Relaxed structures from a DFT study of an ordered monolayer of the phosphonic acid C18H39O3P (R-PO(OH)2 → RPO3H* + H*, R = octadecyl, H* on a surface anion) on bare monoclinic HfO2(001)

They can include metastable forms, forms that only their symmetry keeps from distorting, and reference structures, such as a clean host or a free molecule. Many lattices were held, and may come from another functional. Learned potentials proposed many of the starting structures, and made any amorphous part.

A slab (18 C, 39 H, 8 Hf, 19 O and 1 P atoms), relaxed in rev-vdW-DF2 with the first 6 atoms held:
85
Lattice="5.0895 0 0 0 5.1842 0 0 0 54" pbc="T T F"
O 4.043 3.686 1
O 1.29 1.035 1.263
Hf 2.806 4.949 1.895
Hf 0.106 2.399 2.099
O 1.55 3.67 2.667
O 3.633 1.3 2.998
O 3.936 3.967 3.574
O 0.867 1.607 4.003
Hf 2.476 2.812 4.464
Hf 4.747 0.223 4.828
O 1.248 4.187 5.283
O 3.178 1.304 5.748
O 3.605 3.847 6.156
O 0.431 0.965 6.688
Hf 2.076 4.961 7.102
Hf 4.308 2.377 7.474
O 0.855 3.551 7.917
O 2.753 1.315 8.383
O 3.191 3.959 8.787
O 5.076 1.603 9.327
Hf 1.658 2.748 9.725
Hf 3.943 0.177 10.157
O 0.507 4.213 10.581
H 1.433 0.271 10.86
O 2.129 1.007 10.872
O 3.064 3.424 11.346
O 4.418 1.278 11.966
H 0.349 3.926 12.145
P 3.823 2.603 12.461
O 4.986 3.539 12.98
H 1.864 1.874 13.569
C 2.783 2.385 13.906
H 2.037 4.418 13.856
H 3.319 1.693 14.582
C 2.463 3.719 14.597
H 3.4 4.18 14.955
H 0.476 0.259 15.44
H 0.619 2.954 15.429
C 1.481 3.563 15.758
C 0.976 4.91 16.274
H 1.837 0.359 16.568
H 1.963 3 16.582
H 4.058 1.471 17.12
H 4.251 4.136 17.169
C 0.012 4.787 17.454
C 4.567 0.945 17.953
H 0.326 1.595 18.243
H 0.519 4.263 18.289
H 2.747 0.17 18.839
H 2.577 2.693 18.828
C 3.602 0.81 19.133
C 3.079 2.149 19.653
H 4.109 0.271 19.958
H 3.934 2.786 19.955
H 1.255 1.37 20.524
H 1.084 3.89 20.532
C 2.11 2.006 20.827
C 1.586 3.342 21.355
H 2.612 1.46 21.651
H 2.44 3.978 21.66
H 4.855 2.554 22.224
H 4.672 5.073 22.234
C 0.617 3.194 22.528
C 0.087 4.526 23.057
H 1.121 2.648 23.351
H 0.938 5.166 23.362
H 3.166 1.063 23.939
H 3.359 3.73 23.923
C 4.208 4.372 24.229
C 3.672 0.518 24.761
H 4.521 1.16 25.067
H 4.714 3.826 25.05
H 1.854 4.902 25.618
H 1.674 2.239 25.652
C 2.703 0.356 25.932
C 2.17 1.682 26.472
H 3.018 2.316 26.795
H 3.205 4.988 26.751
H 0.338 0.891 27.306
H 0.165 3.427 27.381
C 1.189 1.517 27.634
C 0.672 2.85 28.173
H 1.683 0.954 28.448
H 1.5 3.473 28.55
H 5.044 2.708 28.996

A slab (18 C, 39 H, 8 Hf, 19 O and 1 P atoms), relaxed in rev-vdW-DF2 with the first 6 atoms held:
85
Lattice="5.0895 0 0 0 5.1842 0 0 0 54" pbc="T T F"
O 4.043 3.686 1
O 1.29 1.035 1.263
Hf 2.806 4.949 1.895
Hf 0.106 2.399 2.099
O 1.55 3.67 2.667
O 3.633 1.3 2.998
O 3.937 3.968 3.573
O 0.866 1.606 4.005
Hf 2.479 2.808 4.462
Hf 4.747 0.221 4.831
O 1.25 4.183 5.284
O 3.18 1.302 5.742
O 3.609 3.846 6.152
O 0.428 0.956 6.702
Hf 2.076 4.947 7.1
Hf 4.319 2.388 7.476
O 0.865 3.542 7.921
O 2.749 1.319 8.365
O 3.196 3.959 8.788
O 5.03 1.658 9.364
Hf 1.687 2.682 9.729
Hf 3.855 0.222 10.162
O 0.568 4.29 10.626
O 2.132 1.008 10.813
H 1.244 5.119 10.777
O 3.09 3.444 11.344
O 4.413 1.279 11.993
H 0.336 3.955 12.223
P 3.811 2.603 12.473
O 4.963 3.539 13.024
H 1.829 1.881 13.547
C 2.748 2.38 13.9
H 2.01 4.418 13.89
H 3.272 1.671 14.568
C 2.433 3.702 14.616
H 3.372 4.153 14.982
H 0.599 2.907 15.444
H 0.425 0.21 15.469
C 1.453 3.525 15.776
C 0.929 4.862 16.301
H 1.78 0.321 16.602
H 1.943 2.964 16.596
H 3.982 1.386 17.139
H 4.213 4.054 17.183
C 5.051 4.717 17.475
C 4.491 0.865 17.976
H 0.237 1.527 18.276
H 0.473 4.2 18.311
H 2.682 0.048 18.84
H 2.453 2.566 18.832
C 3.518 0.707 19.144
C 2.958 2.032 19.662
H 4.028 0.178 19.974
H 3.793 2.688 19.976
H 1.143 1.204 20.505
H 0.913 3.719 20.524
C 1.978 1.859 20.823
C 1.416 3.178 21.35
H 2.482 1.319 21.65
H 2.251 3.833 21.67
H 4.691 2.345 22.188
H 4.458 4.859 22.219
C 0.436 2.998 22.509
C 4.962 4.315 23.043
H 0.939 2.455 23.334
H 0.707 4.969 23.365
H 2.915 0.807 23.927
H 3.148 3.478 23.878
C 3.983 4.129 24.202
C 3.423 0.258 24.745
H 4.488 3.579 25.021
H 4.259 0.91 25.066
H 1.608 4.609 25.58
H 1.398 1.943 25.652
C 2.449 0.067 25.908
C 1.9 1.38 26.465
H 2.953 4.692 26.721
H 2.742 2.018 26.796
H 0.076 0.561 27.289
H 4.975 3.096 27.395
C 0.922 1.19 27.625
C 0.394 2.511 28.181
H 1.422 0.62 28.431
H 1.217 3.134 28.569
H 4.764 2.353 29

A slab (18 C, 39 H, 8 Hf, 19 O and 1 P atoms), relaxed in rev-vdW-DF2 with the first 6 atoms held:
85
Lattice="5.0895 0 0 0 5.1842 0 0 0 54" pbc="T T F"
O 4.043 3.686 1
O 1.29 1.035 1.263
Hf 2.806 4.949 1.895
Hf 0.106 2.399 2.099
O 1.55 3.67 2.667
O 3.633 1.3 2.998
O 3.929 3.963 3.579
O 0.882 1.589 3.976
Hf 2.466 2.815 4.47
Hf 4.746 0.234 4.82
O 1.222 4.167 5.306
O 3.183 1.306 5.757
O 3.587 3.851 6.161
O 0.475 1.047 6.616
Hf 2.061 4.98 7.104
Hf 4.31 2.383 7.477
O 0.766 3.662 7.977
O 2.789 1.306 8.414
O 3.155 3.951 8.763
O 0.191 1.402 9.213
Hf 1.609 2.827 9.734
Hf 3.911 0.262 10.121
O 4.96 3.598 10.698
O 2.933 1.865 10.936
H 4.247 2.906 10.862
O 2.168 4.488 11.149
O 0.081 0.688 11.849
P 1.288 5.066 12.345
H 2.692 1.447 12.394
O 2.269 0.847 13.128
H 1.187 2.823 13.111
H 3.912 3.343 13.389
C 0.932 3.793 13.559
C 4.615 3.703 14.161
H 1.669 3.978 14.358
H 4.251 4.695 14.484
H 0.047 1.786 15.003
H 2.649 1.959 15.199
C 4.66 2.726 15.343
C 3.311 2.388 15.971
H 0.247 3.139 16.118
H 2.82 3.311 16.338
H 1.554 0.38 16.817
H 4.053 0.525 16.78
C 3.444 1.387 17.12
C 2.106 0.867 17.646
H 1.474 1.717 17.969
H 4.015 1.845 17.951
H 0.423 3.974 18.481
H 2.933 4.238 18.491
C 2.266 5.065 18.803
C 0.949 4.483 19.314
H 0.279 0.12 19.636
H 2.79 0.384 19.64
H 1.818 2.683 20.146
H 4.398 2.392 20.176
C 1.144 3.5 20.469
C 4.933 2.903 21.001
H 4.261 3.717 21.335
H 1.674 4.013 21.297
H 0.735 1.106 21.814
H 3.319 0.799 21.867
C 0.061 1.918 22.15
C 3.856 1.312 22.69
H 3.182 2.123 23.028
H 0.596 2.43 22.974
H 4.756 4.7 23.498
H 2.255 4.383 23.561
C 4.082 0.326 23.836
C 2.79 4.902 24.381
H 2.113 0.529 24.714
H 4.62 0.839 24.658
H 3.697 3.114 25.197
H 1.192 2.798 25.262
C 3.02 3.924 25.533
C 1.731 3.314 26.081
H 1.057 4.123 26.422
H 3.556 4.442 26.352
H 2.63 1.519 26.886
H 0.113 1.201 26.992
C 1.964 2.332 27.23
C 0.668 1.739 27.779
H 2.509 2.847 28.042
H 0.003 2.53 28.164
H 0.858 1.029 28.599

A slab (36 C, 78 H, 24 Hf, 54 O and 2 P atoms), relaxed in rev-vdW-DF2 with the first 18 atoms held:
194
Lattice="-10.179 5.1842 0 -5.0895 -5.1842 0 0 0 54" pbc="T T F"
O -11.226 -1.498 1
O -6.136 -1.498 1
O -11.226 3.686 1
O -13.978 1.035 1.263
O -8.889 1.035 1.263
O -3.799 1.035 1.263
Hf -12.462 -0.235 1.895
Hf -7.373 -0.235 1.895
Hf -2.283 -0.235 1.895
Hf -4.983 -2.785 2.099
Hf -10.072 2.399 2.099
Hf -4.983 2.399 2.099
O -8.629 -1.515 2.667
O -3.539 -1.515 2.667
O -8.629 3.67 2.667
O -6.546 -3.885 2.998
O -11.635 1.299 2.998
O -6.546 1.299 2.998
O -11.341 -1.214 3.572
O -6.234 -1.221 3.553
O -11.332 3.967 3.583
O -4.218 -3.586 4.004
O -9.322 1.615 4.008
O -4.214 1.596 3.993
Hf -7.691 -2.382 4.44
Hf -2.605 -2.383 4.476
Hf -7.707 2.813 4.467
Hf -5.412 -4.976 4.841
Hf -10.545 0.232 4.826
Hf -5.425 0.214 4.818
O -8.939 -0.993 5.238
O -3.834 -1.01 5.286
O -8.928 4.177 5.313
O -6.994 -3.894 5.748
O -7.004 1.29 5.74
O -12.108 1.292 5.77
O -6.571 -1.357 6.097
O -1.469 -1.357 6.178
O -11.67 -1.348 6.15
O -4.635 -4.204 6.7
O -9.762 0.97 6.688
O -4.652 0.964 6.667
Hf -8.131 -0.247 7.033
Hf -13.17 -0.216 7.136
Hf -2.988 -0.206 7.08
Hf -5.874 -2.803 7.453
Hf -5.892 2.356 7.462
Hf -10.902 2.39 7.558
O -9.354 -1.658 7.847
O -4.274 -1.556 7.937
O -9.304 3.589 7.969
O -7.389 -3.88 8.38
O -7.465 1.272 8.374
O -12.519 1.336 8.478
O -7.038 -1.256 8.635
O -12.021 -1.242 8.783
O -1.888 -1.187 8.793
O -5.084 -3.536 9.344
O -5.126 1.562 9.319
O -10.108 1.629 9.381
Hf -3.42 -2.378 9.645
Hf -8.573 -2.433 9.672
Hf -8.408 2.744 9.82
Hf -6.402 0.141 9.986
Hf -11.176 0.091 10.239
Hf -1.189 0.271 10.201
O -9.658 -1.03 10.548
O -4.61 -0.889 10.633
O -9.674 4.275 10.637
H -3.714 0.302 10.806
O -3.026 1.048 10.84
O -7.561 1.31 10.986
O -7.071 -1.747 11.118
O -13.109 1.37 11.177
H -14.216 -0.494 11.346
O -2.043 -1.59 11.358
O -12.37 -1.276 11.39
H -4.771 -1.15 11.67
H -6.849 3.225 11.938
O -5.877 -3.864 11.995
O -10.801 1.42 11.967
P -12.109 2.207 12.086
P -6.44 -2.471 12.402
O -5.318 -1.564 12.909
H -8.583 -3.201 13.054
H -8.423 -0.562 13.066
C -7.818 -2.595 13.568
H -1.112 -0.357 13.715
C -12.586 2.313 13.806
H -3.347 -2.298 13.873
C -8.344 -1.201 13.965
H -12.807 1.265 14.087
H -7.453 1.413 14.084
H -9.376 -1.308 14.347
H -10.489 2.488 14.386
H -7.493 -3.167 14.451
C -1.25 -0.763 14.732
C -11.469 2.892 14.701
H -6.401 -0.757 14.788
H -5.186 -3.388 14.88
C -7.455 -0.532 15.018
H -2.235 -0.393 15.08
C -7.598 0.987 15.097
H -11.559 -1.617 15.189
H -9.339 4.679 15.228
H -8.623 1.268 15.404
H -5.562 1.287 15.743
H -11.635 2.52 15.726
C -10.326 4.958 15.651
C -5.3 -3.896 15.855
H -4.203 -1.362 15.938
H -7.657 -0.978 16.012
C -6.58 1.588 16.063
H -6.307 -3.625 16.228
C -6.635 3.107 16.186
H -10.499 0.425 16.303
H -13.425 1.54 16.498
H -7.648 3.422 16.5
H -10.39 4.456 16.636
C -4.259 -3.338 16.825
H -9.684 -1.878 16.874
C -4.323 -1.813 16.942
H -3.266 0.763 17.024
H -6.721 1.14 17.067
C -10.694 -1.538 17.175
H -5.336 -1.517 17.277
C -10.703 -0.018 17.297
H -9.456 2.466 17.424
H -2.269 -1.502 17.558
H -11.717 0.322 17.582
H -4.4 -3.79 17.825
C -3.286 -1.222 17.896
H -8.678 0.163 18.037
C -3.369 0.3 18.026
H -7.364 -2.314 18.123
H -10.877 -1.988 18.171
C -9.692 0.513 18.31
H -4.377 0.585 18.383
C -9.691 2.036 18.416
H -13.538 -0.663 18.546
H -1.306 0.589 18.606
H -10.71 2.389 18.667
H -3.404 -1.678 18.898
C -2.312 0.876 18.967
C -7.473 -2.789 19.118
H -6.374 -0.228 19.241
H -7.684 2.22 19.198
H -9.905 0.074 19.305
C -8.702 2.575 19.447
H -8.479 -2.501 19.479
C -8.698 4.1 19.538
H -5.407 -2.515 19.701
H -12.5 1.396 19.672
H -9.72 4.459 19.771
H -2.418 0.407 19.965
C -6.412 -2.228 20.066
C -6.479 -0.711 20.233
H -11.792 -0.912 20.347
H -5.428 1.853 20.386
H -8.936 2.145 20.441
C -12.809 -0.542 20.577
H -7.483 -0.425 20.601
C -12.785 0.983 20.658
H -4.41 -0.414 20.795
H -11.544 3.456 20.814
H -13.806 1.36 20.862
H -6.52 -2.708 21.059
C -5.415 -0.156 21.18
C -5.515 1.356 21.373
H -9.512 -1.278 21.451
H -10.807 1.143 21.523
H -13.062 -0.958 21.572
C -11.83 1.517 21.726
H -6.524 1.611 21.749
C -11.804 3.042 21.808
H -5.438 -4.836 21.92
H -2.643 -1.769 22.035
H -3.452 1.648 21.959
H -5.5 -0.659 22.163
C -4.46 1.931 22.318
C -9.629 -1.732 22.453
H -9.81 3.196 22.623
H -12.115 1.1 22.712
H -10.642 -1.449 22.795
C -10.822 3.582 22.849
C -0.612 -0.075 22.904
H -7.564 -1.421 23.084
H -1.599 0.33 23.184
H -4.57 1.466 23.317
C -8.584 -1.152 23.404
H -8.642 -0.052 23.449
H -4.966 -4.89 23.636
H -11.086 3.177 23.843
H -8.721 -1.537 24.427

A slab (36 C, 78 H, 24 Hf, 54 O and 2 P atoms), relaxed in rev-vdW-DF2 with the first 18 atoms held:
194
Lattice="-10.179 5.1842 0 -5.0895 -5.1842 0 0 0 54" pbc="T T F"
O -11.226 -1.498 1
O -6.136 -1.498 1
O -11.226 3.686 1
O -13.978 1.035 1.263
O -8.889 1.035 1.263
O -3.799 1.035 1.263
Hf -12.462 -0.235 1.895
Hf -7.373 -0.235 1.895
Hf -2.283 -0.235 1.895
Hf -4.983 -2.785 2.099
Hf -10.072 2.399 2.099
Hf -4.983 2.399 2.099
O -8.629 -1.515 2.667
O -3.539 -1.515 2.667
O -8.629 3.67 2.667
O -6.546 -3.885 2.998
O -11.635 1.299 2.998
O -6.546 1.299 2.998
O -11.316 -1.204 3.542
O -6.244 -1.233 3.581
O -11.325 3.968 3.561
O -4.211 -3.585 3.984
O -9.326 1.641 4.028
O -4.257 1.632 4.072
Hf -2.599 -2.38 4.443
Hf -7.679 2.809 4.441
Hf -7.709 -2.367 4.496
Hf -5.424 -4.96 4.821
Hf -10.511 0.217 4.811
Hf -5.448 0.18 4.861
O -8.873 -0.9 5.243
O -3.818 -1.009 5.272
O -8.909 4.187 5.27
O -12.062 1.316 5.72
O -7.007 -3.897 5.784
O -7.013 1.312 5.764
O -11.615 -1.341 6.069
O -1.449 -1.329 6.136
O -6.573 -1.361 6.174
O -4.61 -4.191 6.633
O -4.761 0.764 6.776
O -9.801 0.887 6.812
Hf -13.103 -0.145 7.02
Hf -3.017 -0.256 7.102
Hf -8.181 -0.317 7.182
Hf -5.895 2.336 7.392
Hf -5.844 -2.837 7.49
Hf -10.861 2.486 7.487
O -9.113 -2.058 7.58
O -4.165 -1.709 7.922
O -9.252 3.688 7.933
O -12.366 1.334 8.38
O -7.441 1.267 8.412
O -7.397 -3.964 8.493
O -11.953 -1.189 8.594
O -1.824 -1.267 8.73
O -6.843 -1.35 8.803
O -4.925 -3.671 9.258
O -5.232 1.758 9.361
O -9.201 -0.577 9.533
O -10.12 1.963 9.477
Hf -8.582 -2.474 9.65
Hf -3.421 -2.406 9.8
Hf -11.057 0.257 9.847
Hf -8.396 3.001 9.774
Hf -1 0.045 10.039
Hf -6.416 0.233 9.983
O -4.392 -0.511 10.272
O -9.5 4.38 10.684
O -12.598 1.258 10.943
O -7.037 -3.469 11.064
O -11.801 -1.436 11.067
O -7.787 1.375 11.089
H -4.068 -0.381 11.192
O -2.158 -1.213 11.321
H -13.27 0.648 11.328
H -8.525 0.824 11.474
O -4.675 -2.721 11.709
O -9.498 -2.407 11.676
O -6.689 -1.069 11.65
O -10.14 0.083 11.93
H -11.935 3.343 11.949
P -6.159 -2.489 11.976
P -10.587 -1.394 12.076
H -13.026 -0.557 13.166
H -8.334 -1.774 13.602
H -6.61 2.403 13.591
H -6.792 -3.982 13.682
C -6.506 -2.914 13.701
C -11.29 -1.758 13.69
H -13.395 1.882 13.835
H -11.088 0.976 13.935
C -12.395 -0.746 14.054
H -5.551 -2.847 14.249
H -6.38 -0.25 14.334
C -7.591 -2.051 14.362
H -10.495 -1.786 14.454
H -8.689 0.537 14.572
C -11.859 0.574 14.614
H -3.785 -0.903 14.832
C -12.953 1.622 14.817
H -7.976 3.974 14.795
H -11.645 3.354 14.903
C -7.051 -0.789 15.032
H -8.123 -2.658 15.114
H -13.773 1.186 15.422
C -2.267 -2.296 15.513
C -8.18 0.142 15.473
H -11.355 0.377 15.582
H -9.33 2.608 15.736
C -3.367 -1.273 15.79
H -6.908 1.852 15.849
H -6.431 -1.07 15.905
H -8.946 -0.444 16.02
H -2.112 0.468 16.118
H -4.523 1.244 16.084
H -4.203 -1.783 16.31
C -7.725 1.305 16.353
H -11.968 2.607 16.472
C -2.911 -0.089 16.645
C -8.856 2.278 16.681
H -9.919 4.825 16.683
H -12.639 -1.201 16.951
C -4.05 0.863 17.01
H -9.653 1.75 17.239
H -10.322 -1.834 17.297
H -7.284 0.914 17.291
H -7.901 -2.577 17.375
H -4.843 0.295 17.534
C -8.402 3.505 17.472
H -2.445 -0.47 17.575
H -5.479 -3.237 17.657
C -9.509 4.537 17.671
C -8.705 -3.144 17.884
H -13.303 1.078 17.859
C -9.85 -2.193 18.233
H -10.351 4.073 18.22
H -11.009 0.32 18.435
C -14.136 0.604 18.414
H -8.605 -0.452 18.531
H -8.005 3.191 18.457
C -5.071 -3.559 18.636
H -8.249 -3.529 18.817
H -6.188 -0.967 18.828
H -5.552 2.434 18.77
H -3.821 -1.806 18.888
C -9.409 -0.99 19.067
H -5.911 -4.051 19.163
C -4.622 -2.339 19.438
C -10.542 -0.013 19.382
H -13.712 0.311 19.395
H -11.612 2.563 19.47
H -9.252 1.704 19.632
C -5.754 -1.367 19.766
H -11.341 -0.538 19.94
H -8.953 -1.342 20.013
H -6.921 1.13 20.133
H -4.501 0.352 20.156
C -10.079 1.209 20.175
H -6.573 -1.919 20.263
H -4.158 -2.68 20.384
C -11.186 2.229 20.437
H -2.058 -0.386 20.519
C -5.308 -0.213 20.662
H -9.862 3.92 20.692
C -6.43 0.748 21.049
H -12.018 1.741 20.979
H -9.646 0.881 21.14
C -10.705 3.444 21.23
H -5.141 2.456 21.332
H -7.529 3.29 21.358
C -1.612 -0.697 21.485
H -5.386 -4.175 21.631
H -7.793 -3.312 21.58
H -4.851 -0.627 21.582
H -7.215 0.196 21.602
C -5.936 1.925 21.89
H -2.438 -1.156 22.062
C -1.101 0.539 22.226
H -10.288 3.106 22.199
C -7.025 2.925 22.274
C -7.289 -3.622 22.511
H -10.786 -0.569 22.469
H -13.16 0.336 22.526
H -5.453 1.539 22.808
H -7.81 2.414 22.865
H -6.89 -2.716 22.995
C -11.575 -1.065 23.063
H -0.63 0.226 23.176
H -2.972 1.139 23.173
C -12.657 -0.049 23.429
H -11.079 -1.43 23.981
H -12.24 0.812 23.973
H -13.432 -0.506 24.065

A slab (24 Hf and 48 O atoms), relaxed in rev-vdW-DF2 with the first 18 atoms held:
72
Lattice="-10.179 5.1842 0 -5.0895 -5.1842 0 0 0 54" pbc="T T F"
O -11.226 -1.498 1
O -6.136 -1.498 1
O -11.226 3.686 1
O -13.978 1.035 1.263
O -8.889 1.035 1.263
O -3.799 1.035 1.263
Hf -12.462 -0.235 1.895
Hf -7.373 -0.235 1.895
Hf -2.283 -0.235 1.895
Hf -4.983 -2.785 2.099
Hf -10.072 2.399 2.099
Hf -4.983 2.399 2.099
O -8.629 -1.515 2.667
O -3.539 -1.515 2.667
O -8.629 3.67 2.667
O -6.546 -3.885 2.998
O -11.635 1.299 2.998
O -6.546 1.299 2.998
O -11.348 -1.212 3.572
O -6.248 -1.226 3.573
O -11.338 3.955 3.625
O -4.188 1.564 3.946
O -4.205 -3.63 3.969
O -9.304 1.585 3.989
Hf -7.704 -2.395 4.44
Hf -2.603 -2.429 4.491
Hf -7.718 2.81 4.476
Hf -10.551 0.235 4.834
Hf -5.423 0.233 4.79
Hf -5.372 -4.993 4.851
O -8.981 -1.055 5.305
O -3.873 -1.063 5.304
O -8.993 4.069 5.438
O -6.955 -3.92 5.708
O -12.163 1.189 5.662
O -6.97 1.291 5.696
O -6.607 -1.364 6.146
O -11.657 -1.345 6.127
O -1.494 -1.415 6.302
O -4.538 1.079 6.565
O -4.564 -4.111 6.658
O -9.7 1.092 6.699
Hf -3.001 -0.208 7.017
Hf -8.172 -0.281 7.084
Hf -13.135 -0.194 7.17
Hf -5.866 -2.797 7.424
Hf -5.884 2.352 7.422
Hf -10.759 2.451 7.793
O -4.39 -1.379 7.998
O -9.542 -1.4 8.087
O -7.291 -3.98 8.287
O -7.253 1.079 8.252
O -12.193 1.135 8.394
O -9.521 4.053 8.393
O -12.101 -1.498 8.646
O -7.015 -1.419 8.826
O -2.006 -1.353 9.056
O -4.877 -3.556 9.31
O -4.981 1.52 9.276
O -9.914 1.671 9.521
Hf -8.394 -2.664 9.793
Hf -3.794 -2.008 9.769
Hf -10.74 -0.216 9.757
Hf -0.918 0.12 9.998
Hf -6.422 0.33 9.998
Hf -8.41 3.26 10.239
O -9.198 -1.12 10.701
O -4.946 -0.875 10.782
O -7.346 -3.94 10.92
O -12.223 -0.501 10.96
O -7.43 1.657 10.977
O -9.966 4.213 11.111
